Relaxed structures from a DFT study of the aqueous cleavage of the Si-O bond of Si(OSiH3)2(OH)-OSiH3 (a cluster model of SiO2) by water (helped by H2PO4⁻); 3 further explicit waters

They can include metastable forms and fragments. Learned potentials proposed many of the starting structures.

The reactants' complex (20 H, 12 O, 1 P and 4 Si atoms, charge -1, singlet), relaxed in B3LYP-D4 in a continuum of water:
37
pbc="F F F"
O 0.155 -0.196 2.267
Si 1.001 -0.84 1.057
O 1.923 -2.043 1.624
Si 3.43 -2.673 1.85
O 0.003 -1.482 -0.081
Si 0.088 -2.765 -1.144
O 1.927 0.268 0.3
Si 2.912 1.573 0.576
O -0.759 2.217 1.868
O -3.895 1.742 -0.155
P -2.708 1.091 -0.801
O -1.39 1.834 -0.765
O -2.516 -0.334 -0.081
O -3.113 0.762 -2.306
O 0.682 1.062 -2.298
O -3.476 2.368 2.46
O -1.175 -0.126 -3.865
H -0.225 0.735 2.156
H 3.548 -3.918 1.057
H 3.609 -2.972 3.289
H 4.448 -1.691 1.405
H 1.357 -2.687 -1.903
H -1.071 -2.641 -2.052
H 0.024 -4.036 -0.39
H 3.44 1.511 1.96
H 4.023 1.511 -0.399
H 2.137 2.818 0.385
H -1.678 2.29 2.218
H -0.901 2.17 0.889
H -0.057 1.381 -1.714
H -1.6 -0.694 -0.118
H 1.233 0.531 -1.701
H -0.385 0.185 -3.351
H -3.696 2.124 1.523
H -3.791 1.624 2.994
H -2.376 0.398 -2.888
H -1.126 -1.094 -3.861

The products' complex (20 H, 12 O, 1 P and 4 Si atoms, charge -1, singlet), relaxed in B3LYP-D4 in a continuum of water:
37
pbc="F F F"
O -0.39 -0.196 -1.253
Si 0.2 1.327 -1.28
O 1.155 1.534 -2.577
Si 1.721 0.928 -4.001
O -1.055 2.338 -1.396
Si -2.411 3.05 -0.789
O 1 -2.237 -0.202
Si 1.71 -3.475 -1.053
O -0.616 -2.406 1.856
O -0.081 2.345 2.452
P -0.779 1.121 3.223
O -1.029 1.584 4.621
O 0.061 -0.127 3.026
O -2.195 0.925 2.511
O 2.217 -0.216 1.388
O 1.03 1.692 0.076
O -2.442 -0.791 0.526
H 0.178 -0.945 -0.932
H 0.992 1.559 -5.127
H 3.163 1.246 -4.099
H 1.524 -0.541 -4.04
H -2.912 4 -1.809
H -2.084 3.779 0.457
H -3.439 2.02 -0.516
H 0.681 -4.349 -1.669
H 2.527 -2.831 -2.105
H 2.572 -4.292 -0.162
H -1.818 -0.537 -0.191
H 0.398 -2.426 0.583
H -1.99 -1.547 0.957
H -0.619 -3.155 2.47
H 1.997 -0.988 0.829
H 0.269 2.128 1.549
H 1.594 0.975 0.511
H -2.233 0.3 1.72
H -0.38 -1.592 2.387
H 1.486 -0.198 2.06

An intermediate (20 H, 12 O, 1 P and 4 Si atoms, charge -1, singlet), relaxed in B3LYP-D4 in a continuum of water:
37
pbc="F F F"
O -1.972 0.189 0.134
Si -0.72 0.043 -0.972
O -0.375 1.23 -2.077
Si 0.022 2.822 -2.151
O -1.678 -0.859 -2.093
Si -2.26 -0.485 -3.576
O 0.405 -1.187 -0.793
Si 0.699 -2.451 -1.832
O 1.054 -1.983 1.806
O 0.07 1.163 2.858
P -1.002 0.418 3.636
O -1.349 0.892 5.007
O -0.572 -1.122 3.739
O -2.343 0.431 2.759
O 2.898 0.962 0.194
O 0.275 1.047 0.29
O 2.625 0.134 2.77
H -2.784 -0.235 -0.182
H 1.44 3.041 -1.778
H -0.181 3.257 -3.553
H -0.848 3.628 -1.26
H -1.182 -0.331 -4.586
H -3.068 0.763 -3.557
H -3.14 -1.602 -4.005
H -0.354 -3.489 -1.75
H 0.842 -1.976 -3.227
H 1.984 -3.039 -1.383
H 1.765 0.597 2.917
H 0.835 -1.672 0.897
H 2.322 -0.76 2.51
H -0.011 -1.45 2.98
H 2.959 0.706 1.152
H 0.114 1.038 1.293
H 1.275 1.037 0.172
H -2.176 0.349 1.778
H 1.131 -2.948 1.748
H 3.3 1.842 0.135

An intermediate (20 H, 12 O, 1 P and 4 Si atoms, charge -1, singlet), relaxed in B3LYP-D4 in a continuum of water:
37
pbc="F F F"
O 1.001 0.632 -1.599
Si 0.831 0.863 0.069
O 1.846 1.845 0.971
Si 1.71 3.381 1.542
O -0.289 2.168 -0.211
Si -0.753 3.116 -1.447
O 1.99 -0.49 0.367
Si 3.25 -0.486 1.429
O -2.929 0.068 -0.099
O 0.164 -4.824 0
P 0.049 -3.378 -0.292
O -0.954 -3.151 -1.484
O 1.411 -2.711 -0.704
O -0.486 -2.573 0.957
O -1.396 -0.734 -2.264
O -0.356 -0.047 0.86
O -3.343 -2.355 1.098
H 1.675 -0.023 -1.834
H 2.936 3.644 2.336
H 1.638 4.379 0.447
H 0.529 3.538 2.425
H -1.553 4.243 -0.899
H 0.402 3.694 -2.188
H -1.602 2.389 -2.428
H 2.834 -0.158 2.815
H 3.784 -1.874 1.431
H 4.351 0.419 1.019
H -3.673 0.686 -0.051
H -3.233 -0.776 0.32
H -1.103 -2.183 -1.786
H 1.655 -1.807 -0.267
H -2.013 -0.376 -1.583
H -0.565 -0.223 -2.145
H -1.275 0.237 0.655
H -0.396 -1.539 0.924
H -3.75 -3.016 0.517
H -2.389 -2.577 1.097

An intermediate (20 H, 12 O, 1 P and 4 Si atoms, charge -1, singlet), relaxed in B3LYP-D4 in a continuum of water:
37
pbc="F F F"
O 0.712 0.545 -1.152
Si 0.161 0.827 0.385
O 1.079 1.67 1.48
Si 1.057 3.218 2.047
O -0.829 2.145 -0.056
Si -1.076 3.076 -1.374
O 1.343 -0.664 1.013
Si 2.587 -0.481 2.123
O -3.402 0.091 -0.519
O -0.479 -5.02 0.251
P -0.414 -3.565 -0.062
O -1.084 -3.341 -1.492
O 0.965 -2.913 -0.052
O -1.329 -2.772 0.984
O -1.456 -0.875 -2.331
O -1.077 -0.14 0.949
O 2.262 -1.531 -1.973
H 1.374 -0.164 -1.343
H 2.185 3.33 3.001
H 1.247 4.197 0.95
H -0.213 3.509 2.754
H -1.964 4.199 -0.981
H 0.194 3.643 -1.899
H -1.736 2.318 -2.468
H 2.077 -0.076 3.449
H 3.19 -1.833 2.23
H 3.613 0.462 1.632
H -3.862 0.921 -0.719
H -4.103 -0.537 -0.281
H -1.187 -2.382 -1.792
H 1.181 -1.602 0.607
H -0.688 -0.334 -2.046
H -2.205 -0.535 -1.794
H -1.953 0.103 0.572
H -1.195 -1.778 0.985
H 3.198 -1.538 -1.723
H 1.827 -2.171 -1.355
